Relaxed structures from a DFT study of the reaction MoO2Cl2 → MoO2Cl* + Cl* (dissociative adsorption) on bare Ti(0001)

They can include metastable forms and reference structures, such as a clean host or a free molecule. Learned potentials proposed many of the starting structures, and made any amorphous part.

A slab (Ti64, net moment 0.6 μB), relaxed in r2SCAN+rVV10 with the first 32 atoms held:
64
Lattice="11.7103 0 0 -5.8552 10.1414 0 0 0 27.5" pbc="T T F"
Ti 0 1.69 6
Ti 2.928 1.69 6
Ti 5.855 1.69 6
Ti 8.783 1.69 6
Ti -1.464 4.226 6
Ti 1.464 4.226 6
Ti 4.391 4.226 6
Ti 7.319 4.226 6
Ti -2.928 6.761 6
Ti 0 6.761 6
Ti 2.928 6.761 6
Ti 5.855 6.761 6
Ti -4.391 9.296 6
Ti -1.464 9.296 6
Ti 1.464 9.296 6
Ti 4.391 9.296 6
Ti 1.464 0.845 8.313
Ti 4.391 0.845 8.313
Ti 7.319 0.845 8.313
Ti 10.246 0.845 8.313
Ti 0 3.381 8.313
Ti 2.928 3.381 8.313
Ti 5.855 3.381 8.313
Ti 8.783 3.381 8.313
Ti -1.464 5.916 8.313
Ti 1.464 5.916 8.313
Ti 4.391 5.916 8.313
Ti 7.319 5.916 8.313
Ti -2.928 8.451 8.313
Ti 0 8.451 8.313
Ti 2.928 8.451 8.313
Ti 5.855 8.451 8.313
Ti 0 1.691 10.772
Ti 2.926 1.691 10.771
Ti 5.856 1.691 10.774
Ti 8.782 1.69 10.774
Ti -1.464 4.226 10.773
Ti 1.465 4.226 10.773
Ti 4.393 4.227 10.773
Ti 7.319 4.225 10.772
Ti -2.926 6.763 10.773
Ti 0.001 6.759 10.771
Ti 2.928 6.762 10.772
Ti 5.853 6.763 10.772
Ti -4.389 9.295 10.773
Ti -1.465 9.295 10.773
Ti 1.463 9.297 10.773
Ti 4.392 9.297 10.773
Ti 1.464 0.845 12.972
Ti 4.39 0.844 12.972
Ti 7.318 0.845 12.974
Ti 10.246 0.846 12.974
Ti 0.002 3.381 12.973
Ti 2.928 3.38 12.973
Ti 5.857 3.381 12.975
Ti 8.781 3.381 12.973
Ti -1.463 5.918 12.973
Ti 1.463 5.918 12.973
Ti 4.391 5.917 12.973
Ti 7.318 5.917 12.971
Ti -0.002 8.449 12.971
Ti -2.927 8.45 12.977
Ti 2.931 8.451 12.973
Ti 5.855 8.452 12.973

A slab (Cl2MoO2Ti64, net moment 7.5 μB), relaxed in r2SCAN+rVV10 with the first 32 atoms held:
69
Lattice="11.7103 0 0 -5.8552 10.1414 0 0 0 27.5" pbc="T T F"
Ti 0 1.69 6
Ti 2.928 1.69 6
Ti 5.855 1.69 6
Ti 8.783 1.69 6
Ti -1.464 4.226 6
Ti 1.464 4.226 6
Ti 4.391 4.226 6
Ti 7.319 4.226 6
Ti -2.928 6.761 6
Ti 0 6.761 6
Ti 2.928 6.761 6
Ti 5.855 6.761 6
Ti -4.391 9.296 6
Ti -1.464 9.296 6
Ti 1.464 9.296 6
Ti 4.391 9.296 6
Ti 1.464 0.845 8.313
Ti 4.391 0.845 8.313
Ti 7.319 0.845 8.313
Ti 10.246 0.845 8.313
Ti 0 3.381 8.313
Ti 2.928 3.381 8.313
Ti 5.855 3.381 8.313
Ti 8.783 3.381 8.313
Ti -1.464 5.916 8.313
Ti 1.464 5.916 8.313
Ti 4.391 5.916 8.313
Ti 7.319 5.916 8.313
Ti -2.928 8.451 8.313
Ti 0 8.451 8.313
Ti 2.928 8.451 8.313
Ti 5.855 8.451 8.313
Ti -1.503 9.274 10.637
Ti 2.851 1.734 10.723
Ti 5.939 1.694 10.747
Ti 1.461 4.225 10.674
Ti 7.294 4.247 10.718
Ti 0 6.672 10.723
Ti 5.857 6.763 10.703
Ti 4.398 9.264 10.718
Ti 1.509 9.367 10.746
Ti 0.01 1.646 10.788
Ti 8.747 1.669 10.835
Ti 4.396 4.182 10.77
Ti -1.497 4.256 10.788
Ti -2.868 6.812 10.818
Ti 2.891 6.784 10.771
Ti -4.319 9.323 10.818
Ti 4.308 0.897 12.837
Ti 0.003 8.353 12.836
Ti 10.246 0.799 12.934
Ti -0.004 3.378 12.908
Ti 8.742 3.402 12.935
Ti 2.854 3.456 12.901
Ti 1.491 5.814 12.904
Ti 4.42 5.932 12.913
Ti 7.299 5.919 12.893
Ti 5.849 8.432 12.895
Ti 5.887 3.375 12.98
Ti 2.941 8.482 12.978
Ti 1.515 0.816 13.109
Ti -1.464 5.975 13.109
Ti 7.179 0.763 13.192
Ti -2.896 8.469 13.165
O 2.974 0.068 14.173
O -1.382 7.612 14.173
Mo -0.936 9.6 14.699
Cl 5.613 1.831 14.999
Cl 1.464 9.01 14.996

A slab (Cl2MoO2Ti64, net moment 7.5 μB), relaxed in r2SCAN+rVV10 with the first 32 atoms held:
69
Lattice="11.7103 0 0 -5.8552 10.1414 0 0 0 27.5" pbc="T T F"
Ti 0 1.69 6
Ti 2.928 1.69 6
Ti 5.855 1.69 6
Ti 8.783 1.69 6
Ti -1.464 4.226 6
Ti 1.464 4.226 6
Ti 4.391 4.226 6
Ti 7.319 4.226 6
Ti -2.928 6.761 6
Ti 0 6.761 6
Ti 2.928 6.761 6
Ti 5.855 6.761 6
Ti -4.391 9.296 6
Ti -1.464 9.296 6
Ti 1.464 9.296 6
Ti 4.391 9.296 6
Ti 1.464 0.845 8.313
Ti 4.391 0.845 8.313
Ti 7.319 0.845 8.313
Ti 10.246 0.845 8.313
Ti 0 3.381 8.313
Ti 2.928 3.381 8.313
Ti 5.855 3.381 8.313
Ti 8.783 3.381 8.313
Ti -1.464 5.916 8.313
Ti 1.464 5.916 8.313
Ti 4.391 5.916 8.313
Ti 7.319 5.916 8.313
Ti -2.928 8.451 8.313
Ti 0 8.451 8.313
Ti 2.928 8.451 8.313
Ti 5.855 8.451 8.313
Ti 2.91 1.738 10.614
Ti 8.75 1.65 10.72
Ti -0.09 1.748 10.746
Ti 5.951 1.732 10.722
Ti 0.024 6.787 10.729
Ti 2.916 6.755 10.691
Ti 5.861 6.782 10.741
Ti -4.367 9.234 10.72
Ti -1.482 9.247 10.713
Ti 1.452 4.149 10.814
Ti -1.402 4.237 10.811
Ti 4.364 4.153 10.793
Ti 7.291 4.254 10.77
Ti -2.906 6.775 10.815
Ti 1.425 9.346 10.814
Ti 4.458 9.278 10.758
Ti 1.406 0.864 12.822
Ti 4.453 0.94 12.807
Ti 10.153 0.821 12.903
Ti 8.798 3.365 12.904
Ti 1.48 5.919 12.891
Ti 7.315 5.928 12.945
Ti 4.392 5.962 12.872
Ti 2.951 8.419 12.892
Ti -1.41 5.936 12.97
Ti -0.036 8.422 12.988
Ti 5.9 8.461 13.024
Ti -2.922 8.572 13.044
Ti 7.357 0.882 13.05
Ti 0.068 3.31 13.149
Ti 2.923 3.35 13.131
Ti 5.82 3.411 13.067
O 4.449 2.581 14.149
O 1.494 2.371 14.172
Mo 3.086 1.091 14.698
Cl -0.244 10.122 14.86
Cl -4.362 9.334 15.01

A slab (Cl2MoO2Ti64, net moment 7.1 μB), relaxed in r2SCAN+rVV10 with the first 32 atoms held:
69
Lattice="11.7103 0 0 -5.8552 10.1414 0 0 0 27.5" pbc="T T F"
Ti 0 1.69 6
Ti 2.928 1.69 6
Ti 5.855 1.69 6
Ti 8.783 1.69 6
Ti -1.464 4.226 6
Ti 1.464 4.226 6
Ti 4.391 4.226 6
Ti 7.319 4.226 6
Ti -2.928 6.761 6
Ti 0 6.761 6
Ti 2.928 6.761 6
Ti 5.855 6.761 6
Ti -4.391 9.296 6
Ti -1.464 9.296 6
Ti 1.464 9.296 6
Ti 4.391 9.296 6
Ti 1.464 0.845 8.313
Ti 4.391 0.845 8.313
Ti 7.319 0.845 8.313
Ti 10.246 0.845 8.313
Ti 0 3.381 8.313
Ti 2.928 3.381 8.313
Ti 5.855 3.381 8.313
Ti 8.783 3.381 8.313
Ti -1.464 5.916 8.313
Ti 1.464 5.916 8.313
Ti 4.391 5.916 8.313
Ti 7.319 5.916 8.313
Ti -2.928 8.451 8.313
Ti 0 8.451 8.313
Ti 2.928 8.451 8.313
Ti 5.855 8.451 8.313
Ti 8.69 1.746 10.65
Ti 2.979 1.707 10.681
Ti 0.128 1.752 10.67
Ti 4.398 4.238 10.74
Ti -2.94 6.76 10.715
Ti -0.024 6.767 10.735
Ti 4.372 9.146 10.657
Ti 5.85 1.665 10.795
Ti -1.476 4.075 10.809
Ti 1.403 4.246 10.79
Ti 7.36 4.239 10.836
Ti 2.847 6.782 10.808
Ti 5.886 6.788 10.783
Ti -4.488 9.29 10.797
Ti -1.494 9.308 10.766
Ti 1.521 9.313 10.779
Ti 10.334 0.864 12.676
Ti 4.313 0.836 12.937
Ti 1.597 0.883 12.867
Ti 2.91 3.395 12.904
Ti -1.501 5.875 12.873
Ti 4.376 5.941 12.906
Ti -2.967 8.408 12.942
Ti 5.805 3.411 13.005
Ti 1.396 5.902 12.972
Ti 7.329 5.966 12.961
Ti 0.003 8.454 12.966
Ti 7.289 0.866 13.07
Ti -0.047 3.302 13.111
Ti 8.798 3.296 13.145
Ti 5.761 8.527 13.111
Ti 2.993 8.56 13.123
O 10.302 2.347 14.137
O 4.5 9.518 14.198
Mo 8.984 0.826 14.711
Cl 7.214 2.622 15.033
Cl 1.409 9.164 15.049

A slab (Cl2MoO2Ti64, net moment 7.5 μB), relaxed in r2SCAN+rVV10 with the first 32 atoms held:
69
Lattice="11.7103 0 0 -5.8552 10.1414 0 0 0 27.5" pbc="T T F"
Ti 0 1.69 6
Ti 2.928 1.69 6
Ti 5.855 1.69 6
Ti 8.783 1.69 6
Ti -1.464 4.226 6
Ti 1.464 4.226 6
Ti 4.391 4.226 6
Ti 7.319 4.226 6
Ti -2.928 6.761 6
Ti 0 6.761 6
Ti 2.928 6.761 6
Ti 5.855 6.761 6
Ti -4.391 9.296 6
Ti -1.464 9.296 6
Ti 1.464 9.296 6
Ti 4.391 9.296 6
Ti 1.464 0.845 8.313
Ti 4.391 0.845 8.313
Ti 7.319 0.845 8.313
Ti 10.246 0.845 8.313
Ti 0 3.38 8.313
Ti 2.928 3.38 8.313
Ti 5.855 3.38 8.313
Ti 8.783 3.38 8.313
Ti -1.464 5.916 8.313
Ti 1.464 5.916 8.313
Ti 4.391 5.916 8.313
Ti 7.319 5.916 8.313
Ti -2.928 8.451 8.313
Ti 0 8.451 8.313
Ti 2.928 8.451 8.313
Ti 5.855 8.451 8.313
Ti 5.854 1.735 10.636
Ti 0 1.689 10.673
Ti 2.848 1.735 10.722
Ti 8.863 1.734 10.723
Ti -2.959 6.773 10.717
Ti 2.96 6.772 10.717
Ti 5.853 6.757 10.701
Ti -1.426 9.22 10.746
Ti 1.426 9.222 10.745
Ti 4.406 4.149 10.817
Ti 7.305 4.146 10.818
Ti -1.508 4.239 10.787
Ti 1.506 4.239 10.787
Ti 0.001 6.803 10.834
Ti -4.347 9.313 10.77
Ti 4.351 9.318 10.772
Ti 4.304 0.891 12.834
Ti 7.404 0.894 12.833
Ti 1.363 0.869 12.902
Ti 10.347 0.874 12.906
Ti 0 3.381 12.906
Ti -1.501 5.94 12.931
Ti 1.503 5.94 12.934
Ti 4.405 5.932 12.893
Ti 7.305 5.931 12.892
Ti 5.857 8.418 12.908
Ti -2.905 8.422 12.98
Ti 2.907 8.421 12.976
Ti 2.978 3.349 13.108
Ti 8.732 3.35 13.11
Ti 5.855 3.344 13.165
Ti 0.001 8.614 13.193
O 4.355 2.461 14.172
O 7.355 2.463 14.174
Mo 5.856 1.082 14.699
Cl -1.71 9.44 14.995
Cl 1.718 9.445 14.992

A slab (Cl2MoO2Ti64, net moment 7.5 μB), relaxed in r2SCAN+rVV10 with the first 32 atoms held:
69
Lattice="11.7103 0 0 -5.8552 10.1414 0 0 0 27.5" pbc="T T F"
Ti 0 1.69 6
Ti 2.928 1.69 6
Ti 5.855 1.69 6
Ti 8.783 1.69 6
Ti -1.464 4.226 6
Ti 1.464 4.226 6
Ti 4.391 4.226 6
Ti 7.319 4.226 6
Ti -2.928 6.761 6
Ti 0 6.761 6
Ti 2.928 6.761 6
Ti 5.855 6.761 6
Ti -4.391 9.296 6
Ti -1.464 9.296 6
Ti 1.464 9.296 6
Ti 4.391 9.296 6
Ti 1.464 0.845 8.313
Ti 4.391 0.845 8.313
Ti 7.319 0.845 8.313
Ti 10.246 0.845 8.313
Ti 0 3.381 8.313
Ti 2.928 3.381 8.313
Ti 5.855 3.381 8.313
Ti 8.783 3.381 8.313
Ti -1.464 5.916 8.313
Ti 1.464 5.916 8.313
Ti 4.391 5.916 8.313
Ti 7.319 5.916 8.313
Ti -2.928 8.451 8.313
Ti 0 8.451 8.313
Ti 2.928 8.451 8.313
Ti 5.855 8.451 8.313
Ti -4.304 9.245 10.618
Ti -0.097 1.685 10.719
Ti 2.994 1.731 10.698
Ti -1.454 4.24 10.717
Ti 4.371 4.237 10.728
Ti 5.853 6.683 10.698
Ti -0.003 6.762 10.72
Ti 1.456 9.281 10.717
Ti 4.348 9.382 10.719
Ti 5.844 1.669 10.831
Ti 1.45 4.173 10.758
Ti 7.331 4.246 10.831
Ti -2.966 6.782 10.788
Ti 2.966 6.799 10.758
Ti -1.502 9.319 10.788
Ti 8.811 1.674 10.864
Ti 1.484 0.847 12.77
Ti 5.863 8.433 12.77
Ti -0.032 3.338 12.936
Ti 2.934 3.404 12.923
Ti -1.447 5.912 12.901
Ti 1.465 5.915 12.903
Ti 4.374 5.898 12.923
Ti 0.011 8.438 12.9
Ti 2.948 8.5 12.935
Ti 7.304 0.77 12.989
Ti 5.806 3.409 12.994
Ti 8.84 3.43 12.988
Ti 4.277 0.809 13.085
Ti 7.293 6.032 13.085
Ti -2.956 8.468 13.094
Ti 10.389 0.763 13.319
O 2.791 0.008 14.112
O 7.244 7.721 14.112
Mo -5.088 9.698 14.712
Cl 7.351 2.517 14.777
Cl 10.62 0.631 15.744

A slab (Cl2MoO2Ti64, net moment 8.1 μB), relaxed in r2SCAN+rVV10 with the first 32 atoms held:
69
Lattice="11.7103 0 0 -5.8552 10.1414 0 0 0 27.5" pbc="T T F"
Ti 0 1.69 6
Ti 2.928 1.69 6
Ti 5.855 1.69 6
Ti 8.783 1.69 6
Ti -1.464 4.226 6
Ti 1.464 4.226 6
Ti 4.391 4.226 6
Ti 7.319 4.226 6
Ti -2.928 6.761 6
Ti 0 6.761 6
Ti 2.928 6.761 6
Ti 5.855 6.761 6
Ti -4.391 9.296 6
Ti -1.464 9.296 6
Ti 1.464 9.296 6
Ti 4.391 9.296 6
Ti 1.464 0.845 8.313
Ti 4.391 0.845 8.313
Ti 7.319 0.845 8.313
Ti 10.246 0.845 8.313
Ti 0 3.381 8.313
Ti 2.928 3.381 8.313
Ti 5.855 3.381 8.313
Ti 8.783 3.381 8.313
Ti -1.464 5.916 8.313
Ti 1.464 5.916 8.313
Ti 4.391 5.916 8.313
Ti 7.319 5.916 8.313
Ti -2.928 8.451 8.313
Ti 0 8.451 8.313
Ti 2.928 8.451 8.313
Ti 5.855 8.451 8.313
Ti 0.159 6.837 10.55
Ti -3.094 6.835 10.57
Ti -1.441 4.044 10.667
Ti 4.408 4.216 10.69
Ti -1.488 9.243 10.67
Ti -4.473 9.331 10.735
Ti 1.531 9.365 10.717
Ti 2.986 1.605 10.797
Ti 0.092 1.75 10.75
Ti 8.692 1.77 10.795
Ti 1.388 4.302 10.845
Ti 7.442 4.313 10.843
Ti 2.898 6.693 10.826
Ti 5.844 6.698 10.823
Ti 4.377 9.251 10.769
Ti 5.811 1.586 10.875
Ti -1.506 5.912 12.437
Ti 10.283 0.861 12.838
Ti 0.011 8.437 12.82
Ti 1.448 0.838 12.947
Ti 2.985 3.338 12.868
Ti 5.845 3.394 12.932
Ti -2.963 8.447 12.891
Ti 7.42 0.788 13.029
Ti 4.368 5.832 12.963
Ti 2.882 8.387 12.979
Ti 5.844 8.414 12.988
Ti 0.011 3.367 13.127
Ti 8.871 3.468 13.138
Ti 7.525 6.026 13.129
Ti 4.371 0.551 13.187
Ti 1.179 5.968 13.211
O -2.641 5.21 14.045
O -1.447 8.88 14.165
Mo -1.331 6.853 14.524
Cl 7.218 2.496 14.818
Cl 0.184 4.821 15.241

A slab (Cl2MoO2Ti64, net moment 8.7 μB), relaxed in r2SCAN+rVV10 with the first 32 atoms held:
69
Lattice="11.7103 0 0 -5.8552 10.1414 0 0 0 27.5" pbc="T T F"
Ti 0 1.69 6
Ti 2.928 1.69 6
Ti 5.855 1.69 6
Ti 8.783 1.69 6
Ti -1.464 4.226 6
Ti 1.464 4.226 6
Ti 4.391 4.226 6
Ti 7.319 4.226 6
Ti -2.928 6.761 6
Ti 0 6.761 6
Ti 2.928 6.761 6
Ti 5.855 6.761 6
Ti -4.391 9.296 6
Ti -1.464 9.296 6
Ti 1.464 9.296 6
Ti 4.391 9.296 6
Ti 1.464 0.845 8.313
Ti 4.391 0.845 8.313
Ti 7.319 0.845 8.313
Ti 10.246 0.845 8.313
Ti 0 3.38 8.313
Ti 2.928 3.38 8.313
Ti 5.855 3.38 8.313
Ti 8.783 3.38 8.313
Ti -1.464 5.916 8.313
Ti 1.464 5.916 8.313
Ti 4.391 5.916 8.313
Ti 7.319 5.916 8.313
Ti -2.928 8.451 8.313
Ti 0 8.451 8.313
Ti 2.928 8.451 8.313
Ti 5.855 8.451 8.313
Ti 1.491 9.371 10.637
Ti -1.506 4.231 10.745
Ti 4.412 4.225 10.71
Ti 7.315 4.218 10.748
Ti 0.022 6.665 10.683
Ti 2.863 6.697 10.735
Ti 5.796 6.774 10.749
Ti -4.369 9.271 10.716
Ti -1.551 9.324 10.672
Ti 4.477 9.337 10.717
Ti 5.889 1.62 10.839
Ti -0.049 1.708 10.809
Ti 2.956 1.701 10.756
Ti 1.456 4.251 10.824
Ti -2.882 6.784 10.752
Ti 8.758 1.621 10.857
Ti -0.035 8.461 12.75
Ti 3.004 8.459 12.828
Ti 1.462 0.836 12.911
Ti 2.95 3.384 12.914
Ti 7.325 5.94 12.884
Ti -2.948 8.444 12.944
Ti 5.951 8.445 12.907
Ti 4.405 0.777 13.039
Ti -0.042 3.421 12.972
Ti 5.808 3.411 12.958
Ti 8.801 3.402 12.975
Ti 4.362 5.889 12.971
Ti -1.412 5.953 12.959
Ti 10.193 0.762 13.105
Ti 1.43 6.056 13.105
Ti 7.299 0.739 13.311
O -0.157 10.002 14.138
O 2.986 9.977 14.181
Mo 1.352 8.647 14.676
Cl 7.288 2.692 14.842
Cl 3.006 6.801 14.983
